Relaxed point defects in SiNi13Al4Pd2 (P4/m)

Each is one defect in a periodic cell, named by the atoms that it adds and removes. Nearby atoms may have rearranged, and its site needn't be the most stable one. Unless it was free, the lattice is the bulk crystal's, which may come from another functional.

One Al vacancy (Al15Ni52Pd8Si4, net moment 17.4 μB), relaxed in r2SCAN:
79
Lattice="0 -7.985 7.1202 -7.985 0 7.1202 -15.97 -15.97 14.2403" pbc="T T T"
Ni -0.773 -1.531 1.792
Ni -3.993 -3.988 3.562
Al -1.593 -3.242 3.618
Ni -4.852 -5.54 5.333
Ni -5.547 -3.138 5.341
Ni -2.432 -4.854 5.351
Si -7.98 -7.976 7.12
Ni -5.71 -7.175 7.12
Al -3.227 -6.358 7.12
Al -6.351 -4.77 7.12
Ni -3.992 -3.994 7.12
Ni -7.185 -2.271 7.12
Ni -8.751 -9.532 8.883
Ni -6.454 -8.748 8.91
Pd -3.994 -7.987 8.914
Ni -9.515 -7.211 8.902
Ni -7.212 -6.447 8.905
Ni -4.852 -5.54 8.907
Pd -7.996 -3.99 8.897
Al -9.578 -11.227 10.623
Ni -7.17 -10.279 10.664
Al -4.77 -9.616 10.692
Ni -10.262 -8.809 10.663
Si -7.989 -7.998 10.671
Ni -5.714 -7.156 10.689
Al -11.217 -6.337 10.667
Ni -8.793 -5.702 10.688
Ni -11.104 -10.429 12.438
Ni -8.759 -9.516 12.449
Pd -11.979 -7.987 12.447
Ni -9.525 -7.22 12.443
Ni -12.894 -13.488 12.519
Ni -10.442 -12.834 12.461
Pd -7.996 -11.975 12.463
Ni -13.512 -11.101 12.47
Ni -6.456 -8.767 12.453
Si -15.966 -15.97 14.24
Ni -13.722 -15.118 14.24
Al -11.213 -14.317 14.24
Ni -8.806 -13.693 14.24
Ni -12.013 -11.965 14.24
Al -9.643 -11.204 14.24
Ni -15.125 -10.234 14.24
Al -12.728 -9.607 14.24
Ni -10.254 -8.796 14.24
Pd -15.895 -12.017 15.928
Ni -14.441 -16.752 16.028
Pd -11.986 -15.95 16.007
Ni -17.51 -15.205 16.037
Ni -15.21 -14.463 16.024
Ni -12.894 -13.488 15.961
Ni -10.442 -12.834 16.02
Ni -13.512 -11.101 16.011
Ni -11.104 -10.429 16.042
Ni -11.978 -19.958 17.799
Ni -15.155 -18.264 17.816
Al -12.755 -17.601 17.789
Ni -18.247 -16.794 17.818
Si -15.974 -15.983 17.81
Ni -13.699 -15.141 17.791
Al -19.202 -14.322 17.814
Ni -16.778 -13.687 17.793
Al -14.344 -12.743 17.789
Ni -19.109 -18.41 19.592
Ni -16.736 -17.517 19.598
Ni -14.439 -16.733 19.57
Pd -19.971 -15.95 19.594
Ni -17.5 -15.196 19.579
Ni -15.197 -14.432 19.576
Pd -15.895 -20.002 19.673
Ni -16.795 -21.717 21.361
Al -17.591 -19.193 21.361
Al -20.758 -17.597 21.361
Ni -18.246 -16.778 21.361
Ni -18.402 -20.824 23.13
Ni -21.517 -19.108 23.14
Ni -19.109 -18.41 23.129
Al -22.329 -20.728 24.932
Ni -23.195 -22.448 26.697
